Relaxed structures from a DFT study of these cases:
- trichloro(cyclopentadienyl)hafnium adsorbed on amorphous Al2O3 with 7.2 OH per nm²
- the reaction HfCpCl3 → Hf(C5H5)Cl2* + Cl* (with one of the surface's OH pulled off it and onto the Hf in the product's settled form; HfCpCl3 = trichloro(cyclopentadienyl)hafnium) on amorphous Al2O3 with 7.2 OH per nm²
- the reaction O-H* + HfCpCl3 → O-Hf(C5H5)Cl2* + HCl (HfCpCl3 = trichloro(cyclopentadienyl)hafnium) on amorphous Al2O3 with 7.2 OH per nm²
- the reaction O-H* + HfCpCl3 → O-HfCl3* + CpH (HfCpCl3 = trichloro(cyclopentadienyl)hafnium) on amorphous Al2O3 with 7.2 OH per nm²

They can include metastable forms and reference structures, such as a clean host or a free molecule. Learned potentials proposed many of the starting structures, and made any amorphous part.

A slab (Al36C5Cl3H19HfO61), relaxed in r2SCAN+rVV10 with the first 52 atoms held:
125
Lattice="10.3634 0 0 -0.0736 10.699 0 0 0 32.5" pbc="T T F"
H 0.559 4.656 6
H 9.607 0.713 6.198
H 5.632 10.403 6.731
O 0.467 5.129 6.828
O 9.748 10.666 6.761
H 9.216 6.821 7.071
O 5.081 10.394 7.52
H 5.85 3.325 7.611
H 1.074 0.032 7.696
O 8.667 6.339 7.703
O 9.895 2.857 7.856
O 7.309 9.059 7.923
O 7.394 1.112 8.008
O 5.21 2.731 8.013
O 2.407 3.369 8.13
Al 9.449 4.684 8.081
Al 1.776 5.05 8.104
O 2.843 6.349 8.106
Al 8.641 10.293 8.097
O 1.708 0.529 8.281
Al 1.059 2.227 8.485
Al 5.694 1.061 8.626
O 7.882 4.029 8.639
O 9.609 8.793 8.656
Al 8.473 2.212 8.85
Al 5.698 9.097 8.78
Al 8.071 7.672 8.858
O 3.776 9.044 9.201
Al 3.864 3.176 9.336
O 0.419 4.942 9.326
O 9.387 0.712 9.424
Al 3.141 7.388 9.432
O 4.031 1.361 9.509
O 6.329 7.542 9.528
Al 2.936 10.63 9.5
O 5.972 10.427 9.972
Al 6.879 4.149 10.114
O 0.801 2.328 10.245
O 5.134 4.168 10.174
Al 10.305 8.272 10.16
O 1.593 7.613 10.329
O 9.011 7.104 10.36
O 7.605 2.534 10.503
O 2.728 4.054 10.619
Al 0.226 0.58 10.739
O 4.096 6.629 10.674
Al 0.954 4.024 10.782
O 1.936 10.629 10.955
O 7.274 5.504 11.122
Al 5.875 6.843 11.183
O 9.971 9.604 11.252
Al 4.009 4.947 11.604
Al 5.885 10.119 11.641
Al 8.889 5.936 11.698
O 10.056 4.558 11.942
Al 8.017 1.807 12.09
Al 1.998 7.275 12.084
O 9.737 1.301 12.216
O 6.373 8.455 12.202
O 4.39 10.545 12.502
O 6.89 0.54 12.583
O 2.474 5.648 12.575
O 5.241 5.969 12.613
O 0.287 7.439 12.674
Al 2.555 10.393 12.683
O 4.482 3.6 12.817
Al 10.103 9.141 12.898
O 2.76 8.53 13.065
O 7.618 3.106 13.187
O 2.305 1.444 13.272
O 8.618 5.941 13.502
O 0.899 10.228 13.528
Al 0.41 1.213 13.729
Al 3.508 2.537 13.82
Al 6.011 3.349 13.793
Al 9.686 4.366 13.796
Al 7.082 8.534 13.882
Al 5.365 0.226 14.043
O 8.831 8.619 13.96
O 0.193 2.896 14.323
Al 2.252 5.401 14.32
Al 5.147 6.155 14.315
O 5.083 1.907 14.486
O 0.542 5.515 14.533
Al 9.969 7.056 14.458
H 1.571 3.334 14.751
O 2.539 3.701 14.787
O 6.498 7.166 14.799
O 6.644 10.017 14.819
O 6.052 4.733 14.911
O 3.511 6.544 14.867
Al 2.878 8.336 14.943
O 3.917 9.967 14.908
O 9.435 0.859 14.976
Al 7.646 5.655 15.085
O 1.018 8.029 15.186
O 8.638 4.176 15.345
Al 9.244 2.539 15.704
Al 8.044 10.677 15.725
O 8.863 6.76 15.942
H 3.892 10.111 15.871
H 0.96 8.172 16.141
H 8.568 7.605 16.342
O 7.731 1.629 16.431
Cl 1.818 0.86 16.549
O 3.064 8.506 16.706
H 6.953 1.977 16.877
O 8.443 9.422 16.855
O 10.288 3.018 17.132
H 10.097 3.967 17.212
H 3.137 7.697 17.215
H 9.171 9.575 17.46
Cl 4.288 2.932 17.616
Cl 1.776 5.223 17.819
Hf 1.901 2.786 18.018
H 10.04 1.085 19.37
H 2.145 0.026 19.473
C 0.568 1.58 19.726
C 1.868 1.023 19.779
C 0.649 2.926 20.147
C 2.75 2.026 20.24
H 10.198 3.633 20.177
H 3.817 1.925 20.353
C 2.001 3.204 20.462
H 2.395 4.159 20.774

A slab (Al36C5Cl3H19HfO61), relaxed in r2SCAN+rVV10 with the first 52 atoms held:
125
Lattice="10.3634 0 0 -0.0736 10.699 0 0 0 32.5" pbc="T T F"
H 0.559 4.656 6
H 9.607 0.713 6.198
H 5.632 10.403 6.731
O 0.467 5.129 6.828
O 9.748 10.666 6.761
H 9.216 6.821 7.071
O 5.081 10.394 7.52
H 5.85 3.325 7.611
H 1.074 0.032 7.696
O 8.667 6.339 7.703
O 9.895 2.857 7.856
O 7.309 9.059 7.923
O 7.394 1.112 8.008
O 5.21 2.731 8.013
O 2.407 3.369 8.13
Al 9.449 4.684 8.081
Al 1.776 5.05 8.104
O 2.843 6.349 8.106
Al 8.641 10.293 8.097
O 1.708 0.529 8.281
Al 1.059 2.227 8.485
Al 5.694 1.061 8.626
O 7.882 4.029 8.639
O 9.609 8.793 8.656
Al 8.473 2.212 8.85
Al 5.698 9.097 8.78
Al 8.071 7.672 8.858
O 3.776 9.044 9.201
Al 3.864 3.176 9.336
O 0.419 4.942 9.326
O 9.387 0.712 9.424
Al 3.141 7.388 9.432
O 4.031 1.361 9.509
O 6.329 7.542 9.528
Al 2.936 10.63 9.5
O 5.972 10.427 9.972
Al 6.879 4.149 10.114
O 0.801 2.328 10.245
O 5.134 4.168 10.174
Al 10.305 8.272 10.16
O 1.593 7.613 10.329
O 9.011 7.104 10.36
O 7.605 2.534 10.503
O 2.728 4.054 10.619
Al 0.226 0.58 10.739
O 4.096 6.629 10.674
Al 0.954 4.024 10.782
O 1.936 10.629 10.955
O 7.274 5.504 11.122
Al 5.875 6.843 11.183
O 9.971 9.604 11.252
Al 4.009 4.947 11.604
Al 5.884 10.119 11.64
Al 8.889 5.937 11.698
O 10.056 4.559 11.942
Al 8.017 1.807 12.091
Al 1.998 7.275 12.084
O 9.736 1.302 12.215
O 6.374 8.455 12.202
O 4.39 10.545 12.501
O 6.889 0.54 12.583
O 2.474 5.648 12.575
O 5.241 5.969 12.613
O 0.287 7.44 12.674
Al 2.555 10.393 12.685
O 4.482 3.601 12.817
Al 10.103 9.141 12.899
O 2.76 8.53 13.065
O 7.616 3.106 13.186
O 2.305 1.444 13.272
O 8.618 5.941 13.502
O 0.899 10.229 13.527
Al 0.409 1.214 13.728
Al 3.508 2.537 13.819
Al 6.011 3.35 13.793
Al 9.687 4.367 13.796
Al 7.082 8.535 13.882
Al 5.366 0.227 14.042
O 8.831 8.619 13.961
O 0.193 2.896 14.323
Al 2.252 5.401 14.32
Al 5.147 6.156 14.315
O 5.083 1.908 14.485
O 0.543 5.516 14.534
Al 9.969 7.057 14.458
H 1.572 3.335 14.751
O 2.54 3.701 14.787
O 6.498 7.166 14.799
O 6.643 10.017 14.819
O 6.052 4.734 14.911
O 3.512 6.544 14.867
Al 2.879 8.336 14.944
O 3.915 9.97 14.907
O 9.433 0.86 14.974
Al 7.646 5.656 15.085
O 1.018 8.03 15.186
O 8.638 4.176 15.344
Al 9.244 2.54 15.703
Al 8.043 10.677 15.725
O 8.862 6.76 15.942
H 3.887 10.118 15.869
H 0.955 8.181 16.139
H 8.569 7.605 16.343
O 7.733 1.629 16.435
Cl 1.811 0.855 16.548
O 3.065 8.507 16.705
H 6.956 1.977 16.883
O 8.443 9.422 16.855
O 10.291 3.021 17.129
H 10.104 3.971 17.206
H 3.133 7.699 17.216
H 9.157 9.582 17.474
Cl 4.291 2.916 17.623
Cl 1.79 5.218 17.813
Hf 1.901 2.781 18.017
H 9.929 1.273 19.415
H 1.857 10.692 19.452
C 1.751 1.009 19.767
C 0.506 1.682 19.751
C 2.734 1.924 20.209
C 0.721 3.012 20.177
H -0.024 3.791 20.231
H 3.789 1.726 20.292
C 2.1 3.163 20.458
H 2.587 4.076 20.763

A slab (Al36C5Cl3H19HfO61), relaxed in r2SCAN+rVV10 with the first 52 atoms held:
125
Lattice="10.3634 0 0 -0.0736 10.699 0 0 0 32.5" pbc="T T F"
H 0.559 4.656 6
H 9.607 0.713 6.198
H 5.632 10.403 6.731
O 0.467 5.129 6.828
O 9.748 10.666 6.761
H 9.216 6.821 7.071
O 5.081 10.394 7.52
H 5.85 3.325 7.611
H 1.074 0.032 7.696
O 8.667 6.339 7.703
O 9.895 2.857 7.856
O 7.309 9.059 7.923
O 7.394 1.112 8.008
O 5.21 2.731 8.013
O 2.407 3.369 8.13
Al 9.449 4.684 8.081
Al 1.776 5.05 8.104
O 2.843 6.349 8.106
Al 8.641 10.293 8.097
O 1.708 0.529 8.281
Al 1.059 2.227 8.485
Al 5.694 1.061 8.626
O 7.882 4.029 8.639
O 9.609 8.793 8.656
Al 8.473 2.212 8.85
Al 5.698 9.097 8.78
Al 8.071 7.672 8.858
O 3.776 9.044 9.201
Al 3.864 3.176 9.336
O 0.419 4.942 9.326
O 9.387 0.712 9.424
Al 3.141 7.388 9.432
O 4.031 1.361 9.509
O 6.329 7.542 9.528
Al 2.936 10.63 9.5
O 5.972 10.427 9.972
Al 6.879 4.149 10.114
O 0.801 2.328 10.245
O 5.134 4.168 10.174
Al 10.305 8.272 10.16
O 1.593 7.613 10.329
O 9.011 7.104 10.36
O 7.605 2.534 10.503
O 2.728 4.054 10.619
Al 0.226 0.58 10.739
O 4.096 6.629 10.674
Al 0.954 4.024 10.782
O 1.936 10.629 10.955
O 7.274 5.504 11.122
Al 5.875 6.843 11.183
O 9.971 9.604 11.252
Al 4.009 4.947 11.604
Al 5.884 10.119 11.64
Al 8.889 5.936 11.698
O 10.056 4.558 11.942
Al 8.017 1.807 12.091
Al 1.998 7.275 12.084
O 9.736 1.301 12.217
O 6.374 8.455 12.203
O 4.39 10.546 12.501
O 6.888 0.541 12.582
O 2.475 5.649 12.576
O 5.241 5.969 12.613
O 0.287 7.439 12.673
Al 2.555 10.394 12.682
O 4.482 3.6 12.818
Al 10.104 9.141 12.899
O 2.76 8.531 13.064
O 7.618 3.106 13.188
O 2.307 1.444 13.272
O 8.619 5.941 13.502
O 0.9 10.229 13.527
Al 0.411 1.213 13.729
Al 3.509 2.537 13.821
Al 6.011 3.35 13.793
Al 9.688 4.367 13.797
Al 7.084 8.535 13.882
Al 5.37 0.226 14.04
O 8.832 8.619 13.962
O 0.193 2.896 14.323
Al 2.253 5.403 14.321
Al 5.148 6.156 14.315
O 5.084 1.907 14.486
O 0.543 5.516 14.532
Al 9.97 7.057 14.458
H 1.573 3.336 14.752
O 2.541 3.702 14.787
O 6.5 7.167 14.799
O 6.649 10.02 14.817
O 6.054 4.734 14.911
O 3.513 6.546 14.867
Al 2.88 8.337 14.943
O 3.931 9.958 14.908
O 9.442 0.858 14.981
Al 7.648 5.655 15.086
O 1.019 8.03 15.184
O 8.641 4.176 15.346
Al 9.249 2.539 15.705
Al 8.046 10.678 15.726
O 8.864 6.76 15.942
H 3.915 10.091 15.873
H 0.954 8.188 16.136
H 8.571 7.605 16.344
O 7.734 1.631 16.434
Cl 1.848 0.878 16.54
O 3.062 8.513 16.706
H 6.951 1.983 16.867
O 8.433 9.419 16.856
O 10.294 3.017 17.134
H 10.097 3.964 17.22
H 3.128 7.707 17.221
H 9.114 9.584 17.51
Cl 4.303 2.968 17.607
Cl 1.775 5.237 17.792
Hf 1.915 2.802 18.01
H 1.412 0.02 19.394
H 9.786 1.816 19.63
C 1.507 1.038 19.736
C 0.463 1.983 19.863
H 3.7 1.232 20.043
C 2.719 1.677 20.082
C 1.03 3.208 20.285
C 2.427 3.019 20.418
H 0.501 4.136 20.44
H 3.146 3.78 20.677

A slab (Al36C5Cl3H19HfO61), relaxed in r2SCAN+rVV10 with the first 52 atoms held:
125
Lattice="10.3634 0 0 -0.0736 10.699 0 0 0 32.5" pbc="T T F"
H 0.559 4.656 6
H 9.607 0.713 6.198
H 5.632 10.403 6.731
O 0.467 5.129 6.828
O 9.748 10.666 6.761
H 9.216 6.821 7.071
O 5.081 10.394 7.52
H 5.85 3.325 7.611
H 1.074 0.032 7.696
O 8.667 6.339 7.703
O 9.895 2.857 7.856
O 7.309 9.059 7.923
O 7.394 1.112 8.008
O 5.21 2.731 8.013
O 2.407 3.369 8.13
Al 9.449 4.684 8.081
Al 1.776 5.05 8.104
O 2.843 6.349 8.106
Al 8.641 10.293 8.097
O 1.708 0.529 8.281
Al 1.059 2.227 8.485
Al 5.694 1.061 8.626
O 7.882 4.029 8.639
O 9.609 8.793 8.656
Al 8.473 2.212 8.85
Al 5.698 9.097 8.78
Al 8.071 7.672 8.858
O 3.776 9.044 9.201
Al 3.864 3.176 9.336
O 0.419 4.942 9.326
O 9.387 0.712 9.424
Al 3.141 7.388 9.432
O 4.031 1.361 9.509
O 6.329 7.542 9.528
Al 2.936 10.63 9.5
O 5.972 10.427 9.972
Al 6.879 4.149 10.114
O 0.801 2.328 10.245
O 5.134 4.168 10.174
Al 10.305 8.272 10.16
O 1.593 7.613 10.329
O 9.011 7.104 10.36
O 7.605 2.534 10.503
O 2.728 4.054 10.619
Al 0.226 0.58 10.739
O 4.096 6.629 10.674
Al 0.954 4.024 10.782
O 1.936 10.629 10.955
O 7.274 5.504 11.122
Al 5.875 6.843 11.183
O 9.971 9.604 11.252
Al 4.009 4.947 11.604
Al 5.899 10.125 11.645
Al 8.884 5.933 11.696
O 10.049 4.54 11.94
Al 8.026 1.814 12.08
Al 2.003 7.287 12.091
O 9.754 1.333 12.215
O 6.365 8.431 12.183
O 4.407 10.554 12.505
O 6.924 0.538 12.575
O 2.483 5.662 12.564
O 5.237 5.968 12.627
O 4.523 3.542 12.737
O 0.292 7.484 12.705
Al 2.566 10.421 12.704
Al 10.123 9.158 12.902
O 2.736 8.567 13.065
O 7.662 3.115 13.183
O 2.319 1.453 13.319
O 8.676 6.044 13.466
O 0.864 10.276 13.579
Al 0.401 1.262 13.713
Al 6.031 3.382 13.727
Al 3.524 2.59 13.843
Al 9.63 4.414 13.796
Al 7.008 8.42 13.862
O 8.756 8.895 13.987
Al 5.366 0.219 14.059
Al 2.306 5.345 14.312
Al 5.15 6.116 14.344
O 0.284 2.933 14.371
O 5.134 1.92 14.506
O 0.591 5.474 14.522
Al 10.017 6.969 14.457
H 1.206 3.273 14.674
O 2.675 3.74 14.812
O 6.61 9.942 14.783
O 9.287 0.991 14.94
O 6.012 4.679 14.91
O 3.503 6.581 14.865
O 6.48 7.124 14.883
Al 2.852 8.338 14.943
O 3.87 10.031 14.897
O 0.985 8.053 15.171
O 8.651 4.194 15.292
Al 8.333 10.209 15.274
Al 7.55 5.608 15.562
Al 8.879 2.538 15.809
O 8.933 6.81 15.891
H 3.861 10.068 15.874
H 6.404 2.02 16.053
H 0.799 8.366 16.067
H 8.773 7.624 16.421
O 7.266 1.976 16.491
O 3.038 8.66 16.678
O 8.791 9.342 16.678
H 3.07 7.965 17.334
H 4.706 3.39 17.429
O 9.328 2.602 17.521
H 4.921 0.7 17.626
H 8.711 9.731 17.562
Cl 7.074 5.224 17.704
H 10.019 3.089 17.972
C 4.979 2.829 18.312
C 5.096 1.421 18.412
Hf 7.407 2.399 18.63
Cl 8.389 0.277 19.263
C 5.321 3.378 19.57
C 5.505 1.107 19.725
H 5.366 4.427 19.812
H 5.71 0.119 20.102
Cl 8.619 3.627 20.285
C 5.652 2.314 20.438
H 5.993 2.413 21.456

A slab (Al36C5Cl3H19HfO61), relaxed in r2SCAN+rVV10 with the first 52 atoms held:
125
Lattice="10.3634 0 0 -0.0736 10.699 0 0 0 32.5" pbc="T T F"
H 0.559 4.656 6
H 9.607 0.713 6.198
H 5.632 10.403 6.731
O 0.467 5.129 6.828
O 9.748 10.666 6.761
H 9.216 6.821 7.071
O 5.081 10.394 7.52
H 5.85 3.325 7.611
H 1.074 0.032 7.696
O 8.667 6.339 7.703
O 9.895 2.857 7.856
O 7.309 9.059 7.923
O 7.394 1.112 8.008
O 5.21 2.731 8.013
O 2.407 3.369 8.13
Al 9.449 4.684 8.081
Al 1.776 5.05 8.104
O 2.843 6.349 8.106
Al 8.641 10.293 8.097
O 1.708 0.529 8.281
Al 1.059 2.227 8.485
Al 5.694 1.061 8.626
O 7.882 4.029 8.639
O 9.609 8.793 8.656
Al 8.473 2.212 8.85
Al 5.698 9.097 8.78
Al 8.071 7.672 8.858
O 3.776 9.044 9.201
Al 3.864 3.176 9.336
O 0.419 4.942 9.326
O 9.387 0.712 9.424
Al 3.141 7.388 9.432
O 4.031 1.361 9.509
O 6.329 7.542 9.528
Al 2.936 10.63 9.5
O 5.972 10.427 9.972
Al 6.879 4.149 10.114
O 0.801 2.328 10.245
O 5.134 4.168 10.174
Al 10.305 8.272 10.16
O 1.593 7.613 10.329
O 9.011 7.104 10.36
O 7.605 2.534 10.503
O 2.728 4.054 10.619
Al 0.226 0.58 10.739
O 4.096 6.629 10.674
Al 0.954 4.024 10.782
O 1.936 10.629 10.955
O 7.274 5.504 11.122
Al 5.875 6.843 11.183
O 9.971 9.604 11.252
Al 4.009 4.947 11.604
Al 5.896 10.117 11.642
Al 8.892 5.942 11.709
O 10.048 4.55 11.948
Al 8.022 1.816 12.084
Al 1.979 7.265 12.081
O 9.747 1.321 12.216
O 6.379 8.444 12.199
O 4.396 10.521 12.502
O 6.896 0.553 12.575
O 2.473 5.648 12.563
O 5.228 5.975 12.621
O 0.249 7.406 12.648
Al 2.559 10.39 12.688
O 4.52 3.559 12.751
Al 10.097 9.113 12.897
O 2.723 8.528 13.069
O 7.651 3.128 13.175
O 2.319 1.418 13.333
O 8.596 5.922 13.526
O 0.88 10.219 13.533
Al 0.411 1.204 13.711
Al 3.507 2.584 13.826
Al 6.02 3.334 13.761
Al 9.644 4.352 13.802
Al 7.063 8.493 13.885
Al 5.358 0.227 14.044
O 8.816 8.621 13.973
O 0.307 2.923 14.296
Al 2.261 5.353 14.299
Al 5.12 6.143 14.324
O 5.088 1.909 14.482
O 0.543 5.506 14.531
Al 9.938 7.021 14.462
H 1.219 3.251 14.64
O 2.658 3.749 14.795
O 6.477 7.141 14.827
O 6.639 9.992 14.789
O 6.027 4.706 14.9
O 3.476 6.576 14.881
Al 2.822 8.345 14.948
O 3.903 9.975 14.909
O 9.451 0.923 14.961
Al 7.621 5.609 15.152
O 0.944 8.05 15.174
O 8.647 4.118 15.348
Al 8.08 10.635 15.649
Al 9.168 2.506 15.893
O 8.856 6.723 15.95
H 0.655 8.623 15.896
H 3.863 10.115 15.871
O 7.654 1.518 16.399
H 8.59 7.564 16.373
O 2.991 8.656 16.695
O 8.6 9.388 16.751
H 6.895 1.749 16.945
H 2.675 4.081 16.933
O 10.235 2.583 17.246
H 2.51 8.119 17.324
H 3.947 6.411 17.413
H 0.027 3.458 17.604
H 8.803 9.63 17.656
Cl 4.857 1.848 17.947
C 2.851 4.53 17.904
Cl 6.798 5.071 18.067
C 3.537 5.742 18.156
Hf 4.962 3.941 19.025
C 2.498 3.959 19.154
H 1.985 3.016 19.283
C 3.613 5.917 19.562
H 4.101 6.735 20.073
C 2.96 4.82 20.177
Cl 5.737 3.434 21.165
H 2.868 4.654 21.239

A slab (Al36H14O61), relaxed in r2SCAN+rVV10 with the first 52 atoms held:
111
Lattice="10.3634 0 0 -0.0736 10.699 0 0 0 32.5" pbc="T T F"
H 0.559 4.656 6
H 9.607 0.713 6.198
H 5.632 10.403 6.731
O 0.467 5.129 6.828
O 9.748 10.666 6.761
H 9.216 6.821 7.071
O 5.081 10.394 7.52
H 5.85 3.325 7.611
H 1.074 0.032 7.696
O 8.667 6.339 7.703
O 9.895 2.857 7.856
O 7.309 9.059 7.923
O 7.394 1.112 8.008
O 5.21 2.731 8.013
O 2.407 3.369 8.13
Al 9.449 4.684 8.081
Al 1.776 5.05 8.104
O 2.843 6.349 8.106
Al 8.641 10.293 8.097
O 1.708 0.529 8.281
Al 1.059 2.227 8.485
Al 5.694 1.061 8.626
O 7.882 4.029 8.639
O 9.609 8.793 8.656
Al 8.473 2.212 8.85
Al 5.698 9.097 8.78
Al 8.071 7.672 8.858
O 3.776 9.044 9.201
Al 3.864 3.176 9.336
O 0.419 4.942 9.326
O 9.387 0.712 9.424
Al 3.141 7.388 9.432
O 4.031 1.361 9.509
O 6.329 7.542 9.528
Al 2.936 10.63 9.5
O 5.972 10.427 9.972
Al 6.879 4.149 10.114
O 0.801 2.328 10.245
O 5.134 4.168 10.174
Al 10.305 8.272 10.16
O 1.593 7.613 10.329
O 9.011 7.104 10.36
O 7.605 2.534 10.503
O 2.728 4.054 10.619
Al 0.226 0.58 10.739
O 4.096 6.629 10.674
Al 0.954 4.024 10.782
O 1.936 10.629 10.955
O 7.274 5.504 11.122
Al 5.875 6.843 11.183
O 9.971 9.604 11.252
Al 4.009 4.947 11.604
Al 5.878 10.122 11.641
Al 8.893 5.927 11.705
O 10.07 4.555 11.959
Al 8.005 1.817 12.093
Al 1.992 7.278 12.08
O 9.727 1.315 12.2
O 6.365 8.452 12.194
O 4.379 10.545 12.501
O 6.871 0.554 12.584
O 2.478 5.653 12.567
O 5.236 5.974 12.619
O 0.284 7.437 12.674
Al 2.545 10.401 12.686
O 4.49 3.604 12.811
Al 10.098 9.14 12.902
O 2.75 8.531 13.067
O 7.603 3.119 13.177
O 2.298 1.444 13.296
O 8.629 5.93 13.514
O 0.889 10.241 13.525
Al 0.37 1.226 13.716
Al 3.503 2.55 13.797
Al 6.012 3.34 13.812
Al 9.706 4.349 13.835
Al 7.071 8.513 13.872
Al 5.355 0.233 14.04
O 8.82 8.613 13.955
Al 2.26 5.396 14.297
Al 5.146 6.151 14.321
O 0.221 2.889 14.364
O 5.054 1.911 14.498
Al 9.958 7.053 14.458
O 0.561 5.526 14.556
H 1.616 3.338 14.833
O 2.578 3.715 14.804
O 6.5 7.15 14.803
O 6.613 9.986 14.791
O 9.408 0.842 14.93
O 6.039 4.725 14.934
O 3.502 6.55 14.883
Al 2.855 8.345 14.934
O 3.879 10.001 14.908
Al 7.656 5.632 15.101
O 0.997 8.053 15.179
O 8.651 4.159 15.357
Al 8.022 10.664 15.682
Al 9.24 2.509 15.776
O 8.861 6.764 15.945
H 3.898 10.067 15.88
H 0.872 8.321 16.098
O 7.595 1.605 16.284
H 8.564 7.607 16.345
O 3.034 8.589 16.692
O 8.407 9.425 16.837
H 7.051 1.852 17.032
O 10.134 2.418 17.25
H 3.136 7.839 17.275
H 8.969 9.659 17.577
H 0.101 3.213 17.664

A slab (Al36Cl3H13HfO61), relaxed in r2SCAN+rVV10 with the first 52 atoms held:
114
Lattice="10.3634 0 0 -0.0736 10.699 0 0 0 32.5" pbc="T T F"
H 0.559 4.656 6
H 9.607 0.713 6.198
H 5.632 10.403 6.731
O 0.467 5.129 6.828
O 9.748 10.666 6.761
H 9.216 6.821 7.071
O 5.081 10.394 7.52
H 5.85 3.325 7.611
H 1.074 0.032 7.696
O 8.667 6.339 7.703
O 9.895 2.857 7.856
O 7.309 9.059 7.923
O 7.394 1.112 8.008
O 5.21 2.731 8.013
O 2.407 3.369 8.13
Al 9.449 4.684 8.081
Al 1.776 5.05 8.104
O 2.843 6.349 8.106
Al 8.641 10.293 8.097
O 1.708 0.529 8.281
Al 1.059 2.227 8.485
Al 5.694 1.061 8.626
O 7.882 4.029 8.639
O 9.609 8.793 8.656
Al 8.473 2.212 8.85
Al 5.698 9.097 8.78
Al 8.071 7.672 8.858
O 3.776 9.044 9.201
Al 3.864 3.176 9.336
O 0.419 4.942 9.326
O 9.387 0.712 9.424
Al 3.141 7.388 9.432
O 4.031 1.361 9.509
O 6.329 7.542 9.528
Al 2.936 10.63 9.5
O 5.972 10.427 9.972
Al 6.879 4.149 10.114
O 0.801 2.328 10.245
O 5.134 4.168 10.174
Al 10.305 8.272 10.16
O 1.593 7.613 10.329
O 9.011 7.104 10.36
O 7.605 2.534 10.503
O 2.728 4.054 10.619
Al 0.226 0.58 10.739
O 4.096 6.629 10.674
Al 0.954 4.024 10.782
O 1.936 10.629 10.955
O 7.274 5.504 11.122
Al 5.875 6.843 11.183
O 9.971 9.604 11.252
Al 4.009 4.947 11.604
Al 8.889 5.942 11.715
Al 5.895 10.148 11.651
O 10.028 4.532 11.937
Al 8.047 1.831 12.094
Al 2.01 7.252 12.063
O 9.744 1.29 12.218
O 6.377 8.462 12.182
O 4.391 10.551 12.511
O 6.873 0.62 12.563
O 2.46 5.623 12.574
O 5.222 5.983 12.606
O 0.273 7.381 12.624
Al 2.563 10.378 12.678
O 4.525 3.582 12.792
Al 10.105 9.106 12.895
O 2.773 8.501 13.04
O 2.28 1.434 13.321
O 7.745 3.126 13.285
O 0.926 10.185 13.486
O 8.576 5.88 13.551
Al 0.39 1.157 13.744
Al 3.516 2.536 13.77
Al 6.05 3.287 13.829
Al 9.565 4.271 13.775
Al 7.073 8.498 13.862
O 8.827 8.521 13.923
Al 5.345 0.215 14.082
Al 2.215 5.383 14.313
Al 5.118 6.133 14.304
O 0.036 2.817 14.374
Al 9.959 6.984 14.37
O 5.048 1.9 14.485
O 0.495 5.422 14.523
O 6.627 9.968 14.74
O 2.56 3.69 14.783
O 6.471 7.153 14.805
H 1.641 3.313 14.89
O 6.024 4.704 14.865
O 3.481 6.525 14.866
Al 2.85 8.323 14.914
O 3.866 9.993 14.901
O 9.584 0.626 15.034
O 0.999 7.977 15.096
Al 7.519 5.687 15.241
O 8.666 4.239 15.547
Al 9.085 2.325 15.674
Al 8.007 10.643 15.737
H 3.845 10.057 15.875
O 9.001 6.746 15.978
H 0.861 8.2 16.027
O 7.619 1.552 16.221
H 8.724 7.648 16.355
O 3.007 8.61 16.653
O 8.395 9.236 16.756
O 10.044 2.955 17.132
H 2.901 7.907 17.293
Hf 9.467 4.942 17.373
Cl 7.046 5.615 17.615
Cl 1.248 5.922 17.637
H 7.964 9.192 17.613
H 10.221 2.452 17.932
Cl 9.293 4.431 19.668
